Relaxed structures from a DFT study of a free-standing (001) film of 12 cation layers cut from polar orthorhombic (Pca21) HfO2; polar axis c, bare, faces named by its polarization as cut

They can include metastable forms, forms that only their symmetry keeps from distorting, and reference structures, such as a clean host or a free molecule. Many lattices were held, and may come from another functional. Learned potentials proposed many of the starting structures, and made any amorphous part.

A film (24 Hf and 48 O atoms), relaxed in r2SCAN+rVV10:
72
Lattice="5.0147 0 0 0 5.2247 0 0 0 44.9" pbc="T T F"
O 3.244 1.344 7.007
O 0.911 3.917 7.233
Hf 4.455 2.629 7.908
Hf 2.09 0.047 8.093
O 0.716 1.379 8.74
O 3.602 4.154 8.975
O 3.347 1.628 9.601
O 1.265 4.407 9.941
Hf 4.805 0.5 10.503
Hf 2.479 3.062 10.81
O 1.07 1.73 11.446
O 3.94 4.237 11.697
O 3.729 1.579 12.182
O 1.498 3.975 12.588
Hf 2.901 0.027 13.263
Hf 0.199 2.604 13.326
O 1.603 1.347 14.005
O 3.689 3.716 14.415
O 4.062 1.059 14.764
O 1.001 3.455 15.253
Hf 2.581 2.229 15.719
Hf 4.806 4.823 16.11
O 1.397 0.792 16.519
O 3.242 3.732 17.076
O 3.727 1.197 17.357
O 0.529 4.139 17.999
Hf 2.206 0.065 18.335
Hf 4.37 2.658 18.746
O 1.041 1.557 19.067
O 2.826 3.783 19.72
O 3.337 1.082 19.958
O 0.082 3.297 20.667
Hf 1.795 2.216 20.943
Hf 3.959 4.833 21.361
O 0.662 0.672 21.633
O 2.413 3.704 22.342
O 2.934 1.187 22.559
O 4.678 4.222 23.287
Hf 1.389 0.054 23.545
Hf 3.551 2.666 23.964
O 0.263 1.61 24.222
O 2.007 3.8 24.948
O 2.527 1.093 25.168
O 4.278 3.285 25.876
Hf 0.982 2.222 26.148
Hf 3.145 4.829 26.565
O 4.86 0.684 26.84
O 1.605 3.696 27.549
O 2.115 1.172 27.793
O 3.9 4.173 28.442
Hf 0.57 0.05 28.764
Hf 2.738 2.68 29.173
O 4.418 1.535 29.506
O 1.22 3.814 30.145
O 1.699 1.125 30.451
O 3.549 3.407 30.989
Hf 0.137 2.217 31.406
Hf 2.355 4.832 31.788
O 3.957 0.828 32.245
O 0.896 3.656 32.727
O 1.275 1.101 33.16
O 3.33 3.955 33.503
Hf 4.731 5.199 34.149
Hf 2.076 2.632 34.295
O 3.625 1.474 34.962
O 1.165 4.207 35.23
O 1.318 1.834 36.096
O 3.892 4.432 36.127
Hf 2.782 0.678 36.898
Hf 0.303 3.361 37.008
O 3.976 1.978 37.762
O 1.522 4.638 37.893
